Relaxed structures: amorphous Si74Mg26 oxynitride with 32% N

A learned potential made each cell by melting and quenching, and set its density. DFT then relaxed only the atoms.

A cell of the glass (Mg9N16O33Si24), relaxed in r2SCAN:
82
Lattice="10.0817 0 0 0 10.0817 0 0 0 10.0817" pbc="T T T"
O 4.528 5.115 0.099
Si 5.557 10.034 0.205
O 8.479 9.656 0.312
O 8.88 2.133 0.383
O 5.997 8.541 0.632
N 0.477 8.244 0.919
Si 7.9 3.348 0.969
Mg 1.064 2.008 1.113
Si 7.068 7.44 1.131
N 3.086 7.026 1.422
N 6.22 3.206 1.465
Si 9.332 9.159 1.592
N 5.083 0.628 1.82
Si 1.813 8.167 1.858
O 2.568 9.644 1.984
O 6.511 6.323 2.128
O 8.142 8.163 2.224
O 8.737 3.773 2.28
O 9.696 0.335 2.534
O 2.247 2.355 2.508
Si 5.764 1.995 2.604
Si 3.904 9.869 2.916
Mg 5.594 4.895 3.083
Si 3.421 7.017 3.149
O 4.358 8.367 3.381
O 4.696 2.947 3.514
N 1.75 7.495 3.484
O 9.568 5.733 3.648
O 6.95 1.754 3.689
Si 3.078 2.372 3.842
O 3.96 5.697 3.824
Mg 7.666 7.01 3.84
Mg 8.891 1.404 3.924
Si 8.734 4.324 3.858
N 3.607 0.747 4.343
N 7.205 4.696 4.5
Si 0.584 6.715 4.454
O 9.523 3.162 4.682
O 2.521 3.288 5.008
O 9.413 7.755 4.96
Mg 6.029 2.921 5.297
N 6.288 7.131 5.369
O 1.324 5.809 5.542
Mg 3.284 4.996 5.673
Si 6.498 5.55 5.906
Mg 0.837 3.873 6.022
Si 3.838 0.579 6.11
O 5.183 4.608 6.115
O 7.491 9.345 6.06
O 0.07 9.851 6.227
Si 9.007 8.661 6.312
Si 6.067 8.408 6.426
N 5.084 1.649 6.657
N 4.397 9.066 6.681
N 2.412 1.028 7.01
O 7.39 2.831 7.407
N 7.451 5.561 7.376
Si 1.053 0.18 7.485
O 2.362 4.193 7.461
N 9.129 7.831 7.756
Si 6.081 1.949 7.964
O 6.386 7.96 7.974
Mg 3.246 2.546 8.073
Si 8.168 4.197 8.109
N 9.843 4.184 8.063
Si 7.717 7.051 8.248
Si 3.598 8.802 8.224
O 1.867 8.917 8.203
O 9.921 0.749 8.553
Si 1.309 4.253 8.724
O 3.73 7.285 8.821
O 5.075 2.938 8.935
Mg 0.552 7.519 9.094
N 6.737 0.87 9.178
O 4.209 9.871 9.346
Si 8.507 0.844 9.449
O 1.798 5.711 9.508
O 1.787 2.981 9.638
N 7.386 4.205 9.681
O 7.824 6.875 9.89
Si 5.699 3.98 10.047
Si 3.325 6.257 10.032

A cell of the glass (Mg8N16O34Si25), relaxed in r2SCAN:
83
Lattice="10.146 0 0 0 10.146 0 0 0 10.146" pbc="T T T"
N 5.007 4.27 0.06
N 6.891 0.576 0.153
O 7.693 3.68 0.204
O 0.088 3.971 0.479
Si 0.947 5.32 0.504
O 4.179 7.55 0.565
Mg 3.698 5.524 0.764
Si 9.689 8.174 0.759
Si 1.089 0.517 1.297
O 4.559 0.142 1.433
N 9.498 1.107 1.446
O 0.79 9.039 1.392
Si 6.207 0.359 1.716
Si 4.555 8.678 1.823
O 1.892 5.403 1.91
O 8.604 7.666 1.891
N 6.212 8.811 2.25
O 2.122 1.081 2.371
N 6.874 1.532 2.8
Si 7.208 7.556 2.774
Si 8.642 1.748 2.854
O 6.118 6.276 2.894
O 3.488 8.301 2.951
O 9.027 3.336 3.233
O 2.615 3.353 3.419
Si 2.224 4.882 3.466
O 5.423 3.882 3.582
Si 2.746 1.747 3.746
O 4.379 1.547 4
Si 5.241 5.407 4.031
N 3.535 5.878 4.033
O 9.241 0.854 4.074
Si 5.86 2.349 4.059
O 0.809 5 4.304
O 7.687 7.591 4.343
Si 3.237 7.599 4.421
Si 9.537 4.105 4.588
N 1.766 1.163 4.955
O 1.727 7.832 4.96
Si 0.128 1.257 5.266
O 6.692 2.502 5.405
N 8.67 5.272 5.442
Si 7.5 6.467 5.542
O 4.133 8.41 5.52
O 9.786 2.855 5.648
N 5.84 5.846 5.616
Mg 0.444 6.549 5.778
Mg 2.312 9.606 5.956
O 9.956 0.32 6.563
Mg 7.863 3.469 6.761
Mg 5.696 8.48 6.766
O 7.555 7.41 6.894
Si 5.21 5.394 7.203
O 1.548 5.757 7.18
N 3.887 4.343 7.492
Mg 8.734 9.169 7.455
O 2.425 0.412 7.598
O 10.11 7.521 7.625
O 6.782 9.952 7.68
Mg 0.762 1.419 8.033
N 6.32 4.303 8.026
Si 2.266 4.494 7.991
O 4.878 6.909 8.007
O 1.589 3.1 8.091
O 9.073 4.475 8.248
Mg 8.544 6.367 8.495
Si 1.213 6.822 8.549
O 2.446 7.914 8.628
Si 4.854 3.456 8.698
N 4.681 1.739 8.772
Si 5.87 0.41 8.896
Si 3.295 0.633 8.9
N 4.497 9.469 8.92
N 9.125 1.838 8.967
Si 4.005 7.88 9.061
Si 9.092 3.459 9.51
N 2.159 5.432 9.467
O 9.071 9.257 9.749
Si 6.594 4.762 9.794
O 7.137 6.256 9.834
O 1.969 0.756 10.009
Si 8.609 0.744 10.127
N 0.161 6.784 10.094

A cell of the glass (Mg9N16O33Si24), relaxed in r2SCAN:
82
Lattice="10.0817 0 0 0 10.0817 0 0 0 10.0817" pbc="T T T"
O 1.023 9.667 0.101
O 0.524 5.246 0.204
O 7.411 6.27 0.333
N 4.113 4.81 0.356
N 8.672 8.766 0.811
O 2.132 1.77 0.874
Si 3.755 6.394 1.001
Si 0.067 9.527 1.43
Si 8.079 7.29 1.494
Si 0.711 5.779 1.745
O 2.212 6.534 1.66
Mg 5.855 9.227 1.774
O 4.369 1.427 1.894
O 9.57 0.927 1.99
O 9.482 6.682 2.028
Si 4.648 4.353 2.051
Si 2.902 2.108 2.257
O 6.842 0.779 2.4
N 4.815 6.014 2.366
O 1.007 8.971 2.632
N 5.923 3.348 2.694
N 3.141 3.769 2.73
Si 5.548 1.664 3.006
N 7.106 7.666 2.966
O 4.519 8.406 2.986
Si 8.367 0.886 3.114
N 0.641 4.957 3.309
Si 5.453 7.144 3.519
Mg 2.601 7.986 3.547
O 7.985 5.013 3.587
O 2.443 1.399 3.673
Si 7.08 3.71 3.943
N 8.189 2.335 4.04
Si 2.232 4.674 3.988
N 8.784 9.722 4.148
Mg 0.81 0.116 4.258
Si 9.349 5.373 4.432
N 5.107 0.982 4.477
Si 8.071 8.225 4.474
O 2.602 6.185 4.568
Si 3.486 0.699 4.883
O 2.61 9.418 4.963
N 5.363 6.716 5.158
N 9.062 6.939 5.245
O 6.341 3.782 5.353
O 2.493 3.913 5.424
Si 9.129 2.534 5.487
O 0.422 1.676 5.621
O 9.453 4.158 5.574
Mg 4.856 4.857 5.761
Mg 6.699 0.602 5.883
N 7.204 8.56 5.957
O 3.326 1.377 6.438
Si 5.987 7.481 6.537
Mg 2.275 5.559 6.605
O 8.275 1.91 6.744
Mg 1.728 2.677 6.855
Si 8.545 7.416 7.046
O 4.876 8.209 7.548
O 5.773 1.21 7.552
O 4.029 5.208 7.572
N 7.106 6.546 7.597
Mg 9.577 0.698 7.845
O 1.167 4.44 7.83
Si 4.209 1.314 7.86
O 9.822 6.604 7.902
O 8.672 8.854 8.075
Mg 7.211 2.385 8.349
O 1.257 1.43 8.399
O 3.934 2.793 8.539
Si 0.046 5.19 8.701
O 8.609 4.507 8.779
O 6.163 4.235 8.853
Si 4.461 4.31 8.853
Si 7.287 5.502 8.938
N 3.593 0.129 8.985
Si 4.705 8.794 9.088
O 8.193 0.923 9.272
Si 7.823 9.431 9.498
Si 2.045 0.735 9.64
N 6.192 9.084 9.831
O 3.955 7.64 10.063

A cell of the glass (Mg8N16O34Si25), relaxed in r2SCAN:
83
Lattice="10.146 0 0 0 10.146 0 0 0 10.146" pbc="T T T"
N 6.867 3.969 0.288
O 2.345 9.182 0.255
N 9.623 3.161 0.375
Si 8.482 4.464 0.407
O 1.926 2.373 0.793
Si 6.078 2.582 0.776
N 6.131 8.805 0.814
O 1.202 6.234 0.929
Mg 8.724 1.256 1.129
O 4.545 2.874 1.329
Mg 3.13 6.166 1.595
Si 0.569 3.035 1.658
O 3.747 0.486 1.763
Si 3.24 2.074 1.795
N 8.793 5.376 1.754
O 6.117 6.235 1.837
Si 2.741 9.267 1.874
N 6.886 1.614 2.044
Si 6.633 7.747 2.02
Si 0.208 5.763 2.168
Mg 5.597 10.124 2.289
O 8.185 8.067 2.446
O 10.141 1.716 2.555
N 3.43 7.957 2.622
O 1.515 9.889 2.73
N 0.882 4.283 2.772
O 3.483 4.793 2.902
Mg 7.281 5.017 3.117
O 0.309 6.976 3.25
N 2.483 2.283 3.323
O 5.888 8.363 3.381
Si 1.216 1.104 3.568
Si 2.334 4.02 3.665
Si 6.918 1.791 3.82
Si 8.992 7.497 3.774
Si 4.424 7.881 4.023
O 5.481 0.951 4.273
N 6.966 3.34 4.407
O 8.083 0.85 4.546
N 8.181 6.232 4.502
O 4.61 6.36 4.741
O 9.302 8.739 4.76
N 0.67 0.809 5.16
Si 9.265 0.073 5.355
N 2.433 4.486 5.368
N 4.34 8.846 5.416
Si 4.545 0.355 5.545
O 3.138 1.158 5.618
Si 3.978 5.179 5.684
Si 8.673 5.603 5.945
Si 6.601 3.579 6.036
O 5.014 4.021 6.123
O 10.004 4.648 6.126
Si 1.794 1.122 6.512
Si 1.291 4.11 6.672
O 7.432 4.818 6.668
Mg 5.126 7.697 6.897
O 5.063 0.736 7.037
O 8.87 6.837 7.017
O 9.172 10.107 6.985
O 6.934 2.379 7.147
O 3.889 6.109 7.113
N 1.328 2.535 7.298
O 2.082 10.122 7.815
Si 6.208 1.231 8.044
O 1.68 5.086 8.027
Si 2.93 6.043 8.434
Si 8.095 6.867 8.427
O 2.128 7.519 8.509
Si 8.699 9.75 8.497
N 6.997 9.888 8.464
N 6.443 7.156 8.611
O 4.407 8.818 8.677
Si 2.771 9.036 8.832
O 9.017 8.183 9.028
Mg 0.595 2.098 9.139
O 8.785 5.621 9.268
Si 6.028 8.699 9.327
Mg 0.385 6.8 9.446
O 9.455 0.569 9.542
O 5.728 1.726 9.525
O 3.773 5.815 9.776
Mg 5.748 5.644 10.106

A cell of the glass (Mg9N16O33Si24), relaxed in r2SCAN:
82
Lattice="10.0817 0 0 0 10.0817 0 0 0 10.0817" pbc="T T T"
O 5.542 2.258 0
Si 2.379 1.127 0.251
Si 3.26 4.48 0.377
O 2.204 5.775 0.499
Si 5.334 0.769 0.721
O 10.07 3.965 0.931
N 3.712 0.558 1.086
Mg 9.886 9.317 1.109
O 1.051 0.805 1.169
O 6.875 4.001 1.31
O 4.227 4.355 1.645
N 8.134 8.182 1.643
N 6.307 0.891 2.17
Si 5.698 4.8 2.184
O 5.75 6.426 2.207
O 9.04 5.784 2.419
Si 7.445 9.559 2.415
Si 9.981 4.475 2.542
O 8.793 0.381 2.63
Mg 3.093 9.659 2.802
Mg 0.324 1.45 3.014
Mg 7.421 2.575 3.09
Si 8.821 7.241 3.147
O 9.284 3.159 3.209
O 3.656 7.759 3.188
N 1.345 4.951 3.293
Mg 1.889 6.857 3.282
Si 5.255 7.429 3.458
N 6.129 8.915 3.516
O 5.93 4.215 3.667
N 0.223 7.948 3.699
Si 5.611 0.472 3.772
O 1.945 2.517 3.981
N 4.091 0.792 4.205
N 1.492 0.062 4.256
Si 2.067 4.062 4.49
O 7.913 7.097 4.453
O 6.853 1.265 4.655
Si 2.595 1.212 4.774
O 3.638 4.369 4.751
O 5.353 6.489 4.83
Si 0.385 9.107 5.007
Si 5.154 4.863 5.19
O 9.014 9.899 5.396
Si 7.673 0.573 5.924
O 6.293 3.848 5.969
O 1.304 4.164 5.991
Mg 7.322 7.643 6.188
O 2.448 1.68 6.332
O 6.714 9.514 6.534
O 8.85 4.418 6.658
O 4.575 5.264 6.843
N 0.78 8.694 6.775
N 8.026 1.867 7.044
Si 7.484 3.568 7.044
O 3.521 9.363 7.029
Si 0.271 4.243 7.192
Si 3.232 0.878 7.487
O 4.656 1.537 7.729
Si 2.17 8.748 7.94
Mg 5.388 9.472 7.94
Mg 4.932 3.473 7.966
O 8.326 7.804 8.003
Si 4.361 6.302 8.093
Si 9.733 8.581 8.102
N 2.865 7.138 8.259
O 5.595 7.335 8.307
O 0.081 2.776 8.39
Si 8.884 1.581 8.501
N 6.873 3.977 8.537
N 0.813 5.064 8.576
O 9.327 0.049 8.711
N 2.248 0.344 8.773
O 4.211 4.995 9.205
Si 1.571 6.512 9.201
N 0.729 8.009 9.337
Si 0.823 3.715 9.686
Mg 7.076 7.92 9.752
O 6.011 9.686 9.834
O 8.177 2.057 9.896
N 2.366 3.029 10.039
Si 6.913 3.133 9.954

A cell of the glass (Mg8N14O33Si23), relaxed in r2SCAN:
78
Lattice="9.9263 0 0 0 9.9263 0 0 0 9.9263" pbc="T T T"
Si 3.298 0.634 0.197
Si 4.414 5.959 0.238
N 6.152 6.055 0.236
Si 7.848 8.936 0.552
O 6.722 2.684 0.793
O 0.597 0.702 1.129
O 2.197 3.935 1.374
O 7.747 0.348 1.453
Si 7.281 6.19 1.581
O 7.806 7.744 1.621
N 8.611 5.169 1.667
O 3.895 5.93 1.808
N 3.01 0.181 1.901
Mg 2.906 7.738 1.855
Si 6.927 1.662 2.062
Si 1.389 0.272 2.507
O 5.456 1.09 2.474
Si 2.777 4.911 2.524
O 4.894 8.364 2.578
N 1.471 6.066 2.742
Si 9.684 5.334 2.95
Si 4.392 0.023 2.977
O 6.274 6.068 2.968
O 1.156 8.656 3.097
N 7.403 2.553 3.38
O 0.276 3.845 3.459
Mg 5.888 4.11 3.572
O 0.988 1.307 3.679
N 3.72 4.091 3.655
Si 5.481 7.33 3.73
Si 0.847 7.188 3.95
N 9.263 6.483 4.159
Si 0.682 2.686 4.461
O 4.13 6.869 4.529
O 3.999 9.895 4.489
O 6.4 7.916 4.888
Si 7.745 2.862 4.966
Si 3.386 3.686 5.221
O 7.179 4.369 5.226
O 1.708 7.093 5.312
O 9.351 2.586 5.541
O 1.894 3.035 5.496
Mg 7.661 6.431 5.576
O 4.559 2.717 5.79
Si 3.17 6.687 5.869
Mg 4.818 8.907 5.941
O 7.109 1.745 6.019
O 3.422 5.056 6.21
Si 5.609 1.949 6.819
O 9.035 8.488 6.997
N 3.565 7.708 7.115
N 5.325 0.337 7.225
Mg 8.357 0.377 7.178
O 6.264 6.312 7.354
Mg 5.002 4.77 7.607
Mg 0.122 2.897 7.685
N 5.828 3.028 8.063
O 0.085 1.044 8.247
Si 9.535 7.645 8.258
O 1.188 7.283 8.403
Si 2.679 7.982 8.506
Si 6.929 6.782 8.743
Si 5.927 9.912 8.718
O 7.291 0.992 8.846
O 8.458 3.348 8.757
N 8.583 6.404 8.766
O 1.146 3.952 8.92
Si 7.054 2.653 9.113
N 3.768 4.778 9.232
N 6.795 8.509 9.161
N 2.226 9.524 9.22
Si 0.634 0.194 9.486
O 9.404 8.868 9.647
O 2.938 2.129 9.662
Si 2.55 3.739 9.709
Mg 9.37 4.773 9.724
O 3.566 7.417 9.837
O 4.845 0.267 9.9
